Relaxed surfaces of Cu4As2O9 (P-1)

Miller indices refer to the conventional cell with roughly a = 6.4 Å, b = 7.7 Å, c = 8.2 Å, alpha = 98.5°, beta = 112.4°, gamma = 98.4°. A slab's termination, or an adsorbate's site, needn't be the most stable one. Unless it was free, the lattice is the bulk crystal's, which may come from another functional.

A (010) slab with H added as an adsorbate (16 As, 32 Cu, 1 H and 72 O atoms, net moment 1.1 μB), relaxed in RPBE with the first 60 atoms held:
121
Lattice="8.661 0 0 -3.3573 12.0414 0 0 0 28.6938" pbc="T T F"
O 6.438 2.282 5.975
O 0.429 8.302 5.975
O -0.637 5.18 6.214
O 2.015 11.201 6.214
Cu 4.766 2.955 6.618
Cu -1.243 8.976 6.618
Cu 1.11 4.456 6.67
Cu 3.762 10.477 6.67
O 0.547 2.582 6.768
O 3.199 8.602 6.768
O 8.008 0.176 7.031
O 2.992 3.768 7.028
O 1.999 6.197 7.031
O 5.644 9.789 7.028
As 7.654 1.894 7.114
As 1.645 7.915 7.114
O 3.788 1.307 7.194
O 5.391 4.771 7.228
O 6.44 7.328 7.194
O -0.618 10.792 7.228
As 6.889 5.659 7.367
As 0.88 11.68 7.367
Cu 3.598 5.398 7.903
Cu -2.411 11.419 7.903
Cu 2.353 2.402 8.27
Cu 5.004 8.423 8.27
O 7.118 2.173 8.726
O 1.109 8.194 8.726
O -1.208 5.329 9.013
O 1.444 11.35 9.013
O 1.571 0.793 9.118
O 4.223 6.814 9.118
O 2.117 3.894 9.615
O 4.769 9.915 9.615
Cu 6.659 3.697 9.879
Cu 0.65 9.718 9.879
Cu 5.445 0.723 10.353
Cu -0.564 6.743 10.353
As 2.218 0.438 10.729
As 4.87 6.459 10.729
O 3.661 1.354 10.818
O 5.188 4.743 10.807
O 6.313 7.375 10.818
O -0.821 10.764 10.807
As 1.458 4.24 11.146
As 4.11 10.261 11.146
O 6.137 2.364 11.24
O 1.082 5.951 11.173
O 0.128 8.385 11.24
O 3.734 11.972 11.173
Cu 8 1.669 11.502
O -0.072 3.543 11.515
Cu 1.991 7.689 11.502
O 2.58 9.564 11.515
O 1.104 0.926 11.912
O 3.756 6.947 11.912
Cu 4.551 3.285 12.032
Cu -1.458 9.305 12.032
O 2.644 3.923 12.405
O 5.296 9.943 12.405
O 4.231 2.34 13.819
O -1.781 8.366 13.784
O 5.778 5.331 14.103
Cu 4.94 9.004 14.101
Cu 2.332 2.973 14.179
O -0.248 11.379 14.362
Cu -1.13 4.585 14.642
O 6.927 2.722 14.732
Cu 1.51 10.627 14.736
O 0.899 8.754 14.782
O 3.377 9.936 14.934
O 0.737 3.887 14.958
O -0.197 6.309 14.973
As -0.622 8.001 15.045
O 5.783 0.315 15.063
As 5.395 2.025 15.102
O 4.253 7.528 15.194
O 3.258 4.878 15.331
As 4.679 5.837 15.297
O 1.679 1.531 15.444
O -2.772 10.922 15.499
As -1.342 11.866 15.562
Cu 1.464 5.512 15.817
Cu 4.085 11.571 15.822
Cu 0.199 2.585 16.347
Cu 2.886 8.549 16.271
O 4.751 2.381 16.64
O -1.333 8.303 16.583
O 5.441 5.616 16.859
O 2.154 6.895 17.146
O 8.03 0.938 17.191
O -0.641 11.497 17.16
O -0.275 4.119 17.487
O 2.476 10.031 17.485
Cu 4.653 3.971 17.813
Cu 6.075 7.086 17.915
Cu -1.394 9.901 18.009
Cu 3.185 0.64 18.69
As -0.044 0.532 18.804
As 2.715 6.492 18.782
O 3.123 4.786 18.864
O 1.44 1.436 18.96
O 4.219 7.328 19.019
O -2.978 10.9 18.955
As -0.889 4.338 19.083
O -2.084 8.495 19.118
As 1.91 10.238 19.089
O 1.539 11.95 19.247
O 6.203 3.564 19.278
O -1.298 6.016 19.275
O 0.35 9.531 19.38
Cu -0.246 7.656 19.506
Cu 5.784 1.687 19.62
Cu 4.773 9.181 19.557
Cu 1.995 3.333 19.658
O 1.51 6.869 19.909
O 7.526 0.994 20.008
O 3.765 2.15 19.951
O 3.094 9.817 20.242
O 0.254 3.874 20.262
H 3.651 1.806 20.856

A (010) slab with H added as an adsorbate (16 As, 32 Cu, 1 H and 72 O atoms, net moment 0.5 μB), relaxed in RPBE with the first 60 atoms held:
121
Lattice="8.661 0 0 -3.3573 12.0414 0 0 0 28.6938" pbc="T T F"
O 6.438 2.282 5.975
O 0.429 8.302 5.975
O -0.637 5.18 6.214
O 2.015 11.201 6.214
Cu 4.766 2.955 6.618
Cu -1.243 8.976 6.618
Cu 1.11 4.456 6.67
Cu 3.762 10.477 6.67
O 0.547 2.582 6.768
O 3.199 8.602 6.768
O 8.008 0.176 7.031
O 2.992 3.768 7.028
O 1.999 6.197 7.031
O 5.644 9.789 7.028
As 7.654 1.894 7.114
As 1.645 7.915 7.114
O 3.788 1.307 7.194
O 5.391 4.771 7.228
O 6.44 7.328 7.194
O -0.618 10.792 7.228
As 6.889 5.659 7.367
As 0.88 11.68 7.367
Cu 3.598 5.398 7.903
Cu -2.411 11.419 7.903
Cu 2.353 2.402 8.27
Cu 5.004 8.423 8.27
O 7.118 2.173 8.726
O 1.109 8.194 8.726
O -1.208 5.329 9.013
O 1.444 11.35 9.013
O 1.571 0.793 9.118
O 4.223 6.814 9.118
O 2.117 3.894 9.615
O 4.769 9.915 9.615
Cu 6.659 3.697 9.879
Cu 0.65 9.718 9.879
Cu 5.445 0.723 10.353
Cu -0.564 6.743 10.353
As 2.218 0.438 10.729
As 4.87 6.459 10.729
O 3.661 1.354 10.818
O 5.188 4.743 10.807
O 6.313 7.375 10.818
O -0.821 10.764 10.807
As 1.458 4.24 11.146
As 4.11 10.261 11.146
O 6.137 2.364 11.24
O 1.082 5.951 11.173
O 0.128 8.385 11.24
O 3.734 11.972 11.173
Cu 8 1.669 11.502
O -0.072 3.543 11.515
Cu 1.991 7.689 11.502
O 2.58 9.564 11.515
O 1.104 0.926 11.912
O 3.756 6.947 11.912
Cu 4.551 3.285 12.032
Cu -1.458 9.305 12.032
O 2.644 3.923 12.405
O 5.296 9.943 12.405
O -1.813 8.336 13.762
O 4.262 2.419 13.914
Cu 4.917 8.934 14.071
Cu 2.339 3.043 14.183
O 5.712 5.297 14.302
O -0.218 11.432 14.294
Cu -1.157 4.614 14.678
O 0.858 8.77 14.727
Cu 1.511 10.627 14.672
O 6.969 2.723 14.772
O 5.838 0.299 14.935
O 0.712 3.95 14.91
O 3.373 9.903 14.867
O -0.269 6.347 15.046
As -0.664 8.045 15.05
As 5.442 1.997 15.129
O 4.251 7.513 15.299
O -2.76 10.946 15.345
O 1.682 1.577 15.37
O 3.164 4.876 15.465
As 4.596 5.804 15.474
As -1.349 11.911 15.464
Cu 4.122 11.57 15.687
Cu 1.375 5.549 15.902
Cu 0.178 2.623 16.243
Cu 2.837 8.589 16.235
O -1.374 8.4 16.575
O 4.901 2.262 16.739
O 8.085 0.966 17.11
O 5.275 5.624 17.092
O -0.76 11.593 17.098
O 2.011 7.04 17.179
O 2.349 10.096 17.367
O -0.027 4.241 17.461
Cu -1.515 9.994 17.914
Cu 5.933 7.164 18.016
Cu 5.987 1.714 18.396
Cu 4.575 4.331 18.509
Cu 3.118 0.86 18.557
As -0.074 0.634 18.788
As 2.53 6.764 18.843
O 4.856 0.138 18.904
O 6.323 3.629 18.948
As 1.797 10.446 18.95
As -0.832 4.522 18.952
O 2.834 5.063 18.999
O -2.989 11.023 18.999
O 1.37 1.556 19.057
O 4.074 7.529 19.066
O -2.195 8.631 19.103
O -1.3 6.178 19.175
O 0.231 9.817 19.359
O 3.67 2.676 19.535
Cu -0.365 7.928 19.516
Cu 4.666 9.377 19.531
Cu 1.846 3.431 19.744
O 7.303 1.139 19.757
O 1.375 7.232 19.983
O 2.985 10.089 20.124
O 0.145 4.054 20.273
H 4.114 2.505 20.386

A (010) slab (16 As, 32 Cu and 72 O atoms), relaxed in RPBE with the first 60 atoms held:
120
Lattice="8.661 0 0 -3.3573 12.0414 0 0 0 28.6938" pbc="T T F"
O 6.438 2.282 5.975
O 0.429 8.302 5.975
O -0.637 5.18 6.214
O 2.015 11.201 6.214
Cu 4.766 2.955 6.618
Cu -1.243 8.976 6.618
Cu 1.11 4.456 6.67
Cu 3.762 10.477 6.67
O 0.547 2.582 6.768
O 3.199 8.602 6.768
O 8.008 0.176 7.031
O 2.992 3.768 7.028
O 1.999 6.197 7.031
O 5.644 9.789 7.028
As 7.654 1.894 7.114
As 1.645 7.915 7.114
O 3.788 1.307 7.194
O 5.391 4.771 7.228
O 6.44 7.328 7.194
O -0.618 10.792 7.228
As 6.889 5.659 7.367
As 0.88 11.68 7.367
Cu 3.598 5.398 7.903
Cu -2.411 11.419 7.903
Cu 2.353 2.402 8.27
Cu 5.004 8.423 8.27
O 7.118 2.173 8.726
O 1.109 8.194 8.726
O -1.208 5.329 9.013
O 1.444 11.35 9.013
O 1.571 0.793 9.118
O 4.223 6.814 9.118
O 2.117 3.894 9.615
O 4.769 9.915 9.615
Cu 6.659 3.697 9.879
Cu 0.65 9.718 9.879
Cu 5.445 0.723 10.353
Cu -0.564 6.743 10.353
As 2.218 0.438 10.729
As 4.87 6.459 10.729
O 3.661 1.354 10.818
O 5.188 4.743 10.807
O 6.313 7.375 10.818
O -0.821 10.764 10.807
As 1.458 4.24 11.146
As 4.11 10.261 11.146
O 6.137 2.364 11.24
O 1.082 5.951 11.173
O 0.128 8.385 11.24
O 3.734 11.972 11.173
Cu 8 1.669 11.502
O -0.072 3.543 11.515
Cu 1.991 7.689 11.502
O 2.58 9.564 11.515
O 1.104 0.926 11.912
O 3.756 6.947 11.912
Cu 4.551 3.285 12.032
Cu -1.458 9.305 12.032
O 2.644 3.923 12.405
O 5.296 9.943 12.405
O 4.242 2.37 13.795
O -1.766 8.392 13.796
Cu 2.333 3.008 14.168
Cu 4.988 9.031 14.172
O 5.784 5.376 14.294
O -0.224 11.396 14.294
O 6.955 2.755 14.692
Cu -1.116 4.629 14.703
O 0.95 8.775 14.685
Cu 1.538 10.649 14.703
O 5.804 0.345 15.032
O 0.748 3.932 14.961
O -0.205 6.366 15.032
O 3.401 9.953 14.964
As 5.425 2.055 15.056
As -0.58 8.077 15.056
O 1.698 1.555 15.397
O 3.224 4.945 15.378
O 4.351 7.576 15.399
O -2.785 10.967 15.377
As 4.667 5.861 15.475
As -1.341 11.881 15.474
Cu 1.441 5.573 15.847
Cu 4.092 11.593 15.852
Cu 0.228 2.599 16.324
Cu 2.88 8.62 16.328
O 4.763 2.401 16.586
O -1.236 8.426 16.586
O 5.309 5.5 17.087
O -0.699 11.522 17.086
O 8.093 0.965 17.189
O 2.084 6.984 17.188
O -0.231 4.12 17.478
O 2.417 10.143 17.478
Cu 4.526 3.89 17.931
Cu -1.484 9.911 17.93
Cu 3.285 0.894 18.302
Cu 5.932 6.91 18.31
As -0.005 0.635 18.835
As 2.646 6.655 18.835
O 1.493 1.523 18.976
O 3.097 4.988 19.014
O 4.143 7.546 18.972
O -2.914 11.008 19.007
As -0.77 4.399 19.089
As 1.882 10.421 19.091
O 4.887 0.098 19.172
O 3.891 2.524 19.173
O -1.122 6.119 19.167
O -2.12 8.545 19.176
O 6.337 3.713 19.435
O 0.327 9.735 19.438
Cu 5.773 1.838 19.531
Cu -0.237 7.861 19.531
Cu 2.117 3.34 19.585
Cu 4.769 9.36 19.587
O 7.521 1.115 19.988
O 1.51 7.137 19.987
O 0.445 4.015 20.229
O 3.098 10.035 20.23
